Relaxed crystal structures

Ta3VO6 (P63/mcm), relaxed in PBE:
{"group": "P6_3/mcm", "cell": {"a": 5.071, "c": 10.448}, "sites": [["V", "2b", 0, 0, 0], ["Ta", "6g", 0.3377, 0, 0.25], ["O", "12k", 0.6789, 0, 0.1257]]}

Ta6V2O11 (P-3m1), relaxed in PBE:
{"group": "P-3m1", "cell": {"a": 6.093, "c": 7.362}, "sites": [["V", "2d", "1/3", "2/3", 0.4187], ["Ta", "6i", 0.8476, 0.1524, 0.1567], ["O", "3e", 0.5, 0, 0], ["O", "6i", 0.1685, 0.8315, 0.3167], ["O", "2d", "1/3", "2/3", 0.6788]]}

Ta3VO6 (P1), relaxed in PBE:
{"group": "P1", "cell": {"a": 6.665, "b": 6.658, "c": 6.65, "alpha": 73.6, "beta": 73.24, "gamma": 73.68}, "sites": [["Ta", "1a", 0.27, 0.27, 0.27], ["V", "1a", 0.7124, 0.7196, 0.7391], ["V", "1a", 0.2757, 0.8805, 0.0506], ["Ta", "1a", 0.0413, 0.2849, 0.8877], ["Ta", "1a", 0.8802, 0.0378, 0.2987], ["Ta", "1a", 0.6995, 0.1048, 0.9422], ["Ta", "1a", 0.9303, 0.7011, 0.121], ["Ta", "1a", 0.1128, 0.9279, 0.7129], ["O", "1a", 0.3435, 0.1892, 0.9698], ["O", "1a", 0.9567, 0.3457, 0.2072], ["O", "1a", 0.1942, 0.9607, 0.3515], ["O", "1a", 0.635, 0.7926, 0.0394], ["O", "1a", 0.0317, 0.6324, 0.8054], ["O", "1a", 0.7943, 0.027, 0.6455], ["O", "1a", 0.2518, 0.5719, 0.1693], ["O", "1a", 0.167, 0.2512, 0.5763], ["O", "1a", 0.5681, 0.1662, 0.2683], ["O", "1a", 0.7355, 0.4132, 0.8346], ["O", "1a", 0.8199, 0.735, 0.4296], ["O", "1a", 0.4084, 0.8217, 0.7613]]}
